Relaxed structures from a DFT study of the aqueous cleavage of the Si-O bond of Si(OH)F2-OH by acid hydrolysis with H3O⁺; 3 further explicit waters

They can include metastable forms and fragments. Learned potentials proposed many of the starting structures.

The reactants' complex (2 F, 11 H, 6 O and 1 Si atoms, charge +1, singlet), relaxed in B3LYP-D4 in a continuum of water:
20
pbc="F F F"
O -1.1 -0.13 1.988
Si 0.185 -1.086 1.929
F 0.246 -1.86 3.323
F 1.524 -0.185 1.918
O 0.26 -2.184 0.766
O -2.273 0.759 -0.261
O 1.667 2.074 0.101
O 0.021 0.976 -1.504
O 0.835 -1.498 -1.766
H 1.777 -1.586 -1.992
H 0.479 -1.957 -0.176
H -2.77 1.589 -0.164
H -0.886 0.916 -1.059
H -1.561 0.192 1.17
H 1.774 1.481 0.866
H 1.335 2.91 0.469
H 0.673 1.438 -0.846
H 0.348 0.03 -1.652
H 0.356 -2.008 -2.44
H -2.89 0.129 -0.67

The products' complex (2 F, 11 H, 6 O and 1 Si atoms, charge +1, singlet), relaxed in B3LYP-D4 in a continuum of water:
20
pbc="F F F"
O -1.223 -2.032 0.124
Si -1.573 -0.983 1.283
F -2.681 -1.67 2.203
F -2.322 0.294 0.643
O -1.224 1.62 -1.694
O 1.01 -1.782 -1.357
O 1.124 0.823 -1.13
O -0.392 -0.494 2.247
O 1.488 1.243 1.428
H -0.394 -1.969 -0.42
H -1.806 1.351 -0.961
H 1.786 -2.251 -1.006
H 1.306 2.157 1.707
H -1.303 2.587 -1.746
H 1.119 -0.182 -1.247
H 0.176 1.173 -1.357
H 0.908 -2.096 -2.272
H 0.314 0.145 1.964
H 2.386 1.048 1.745
H 1.302 1.015 -0.153

An intermediate (2 F, 11 H, 6 O and 1 Si atoms, charge +1, singlet), relaxed in B3LYP-D4 in a continuum of water:
20
pbc="F F F"
O 1.529 -0.492 0.329
Si 1.14 0.323 1.735
F 1.04 1.94 1.622
F 2.722 0.383 2.275
O 0.543 -0.467 3.051
O -0.653 0.349 1.123
O 0.12 -1.933 -1.26
O -1.249 1.791 -0.976
O -1.44 -0.468 -2.494
H 2.468 -0.718 0.227
H 1.206 -0.725 3.709
H -1.412 0.415 -2.046
H -0.88 0.912 0.316
H -1.116 -0.501 1.036
H -0.393 -2.575 -0.737
H 0.662 -1.36 -0.609
H -2.041 2.34 -0.855
H -0.543 2.407 -1.234
H -1.141 -0.319 -3.405
H -0.564 -1.302 -1.806

An intermediate (2 F, 11 H, 6 O and 1 Si atoms, charge +1, singlet), relaxed in B3LYP-D4 in a continuum of water:
20
pbc="F F F"
O 2.485 -1.142 0.64
Si 1.266 -0.071 0.877
F 1.519 1.512 1.106
F 1.088 -0.369 2.502
O -0.354 -0.489 0.588
O -1.696 -0.178 -1.451
O -1.993 -1.254 2.354
O -0.135 1.973 -2.182
O 1.439 0.31 -0.947
H 0.87 1.01 -1.411
H -0.982 -0.799 1.355
H -0.915 -0.384 -0.333
H -1.6 -0.909 -2.084
H 2.744 -1.655 1.42
H -1.75 -2.108 2.748
H -2.056 -0.64 3.105
H 0.129 2.192 -3.091
H -0.318 2.823 -1.749
H 1.56 -0.436 -1.559
H -1.301 0.612 -1.889

An intermediate (2 F, 11 H, 6 O and 1 Si atoms, charge +1, singlet), relaxed in B3LYP-D4 in a continuum of water:
20
pbc="F F F"
O -1.044 -1.61 1.829
Si -0.128 -2.077 0.544
F 0.726 -3.253 1.374
F -0.706 -3.147 -0.533
O -1.125 -0.785 -0.413
O 1.621 0.677 -1.574
O -1.556 1.558 0.666
O 1.248 -1.257 0.071
O 0.579 2.697 -0.599
H -0.844 -2.065 2.661
H -1.295 0.117 0.013
H 2.58 0.816 -1.669
H 0.276 3.314 -1.286
H -0.907 -0.638 -1.349
H -2.444 1.904 0.474
H -1.492 1.531 1.636
H 1.48 -0.095 -0.916
H 2.088 -1.646 0.363
H -0.237 2.388 -0.13
H 1.179 1.572 -1.164
